BaCaHgAs2 (Cmc21)

BaCaHgAs2 was modelled from BaCaCdAs2 (Cmc21; itself a constructed crystal) by replacing Cd by Hg.

How was it computed?
We optimised the atoms and lattice with plane-wave HSE06 in VASP, keeping the symmetry. For comparison we relaxed it with r2SCAN (VASP) and the machine-learned potential PET-MAD-S 1.6.

Computing times, on virtual CPUs of a shared Intel Xeon server
Method | k-points | One run
HSE06 (VASP) | 4×2×4 | not given
r2SCAN (VASP) | 6×4×6 | not given
TASK (GPAW) | 6×4×6 | 8.8 min on 8 CPUs
LAK (VASP) | 6×4×6 | not given
HSEsol (VASP) | 3×2×3 | not given
PET-MAD-S 1.6 | n/a | under 1 s on 1 CPU
One run is the wall time to compute the 10-atom cell from scratch, at fixed geometry with those k-points, plus any analysis of its bands, orbitals and charges, which differs between methods. Semilocal runs correct the energies, forces and stresses of HSE06 (VASP) for a coarse k-mesh, and a single run's time leaves them out.

Spin-orbit coupling is left out of the properties listed below, though the crystal holds Hg. The HSE06 k-mesh is coarse, which can put its gap about 0.05 eV off.

Where are the atoms?
The crystal is orthorhombic (Cmc21). Its primitive cell in POSCAR format:
BaCaHgAs2
1.0
4.4501 0 0
0 0 7.162
2.225 -8.9007 0
Ca As Hg Ba
2 4 2 2
Direct
0.0253 0.8129 0.9494
0.9747 0.3129 0.0506
0.168 0.0263 0.6641
0.832 0.5263 0.3359
0.4431 0.0247 0.1137
0.5569 0.5247 0.8863
0.4033 0.6447 0.1933
0.5967 0.1447 0.8067
0.1977 0.4945 0.6047
0.8023 0.9945 0.3953

What does the calculation predict?
Property | Method and value
Band gap (eV) | HSE06 gives 0.81, r2SCAN gives 0.53
Formation energy (eV/atom) | HSE06 gives −1.055, r2SCAN gives −1.098, PET-MAD-S 1.6 gives −1.082
Volume per atom (Å³) | HSE06 gives 28.37, r2SCAN gives 28.42, PET-MAD-S 1.6 gives 28.36
Bulk modulus (GPa) | PET-MAD-S 1.6 gives 42
Harmonic-mean electron mass (m_e) | r2SCAN gives 0.128

In HSE06 the gap is direct; the valence edge is mainly As p; the conduction edge is mainly As s, Hg s and As p. Rev-vdW-DF2 in the program VASP disagrees on the band gap, giving 0.19 eV. PBEsol in the program GPAW disagrees on the band gap, giving 0.22 eV.

What is known of its stability?
At 0 K, PET-MAD-S 1.6 finds no imaginary vibration in a supercell of 80 atoms.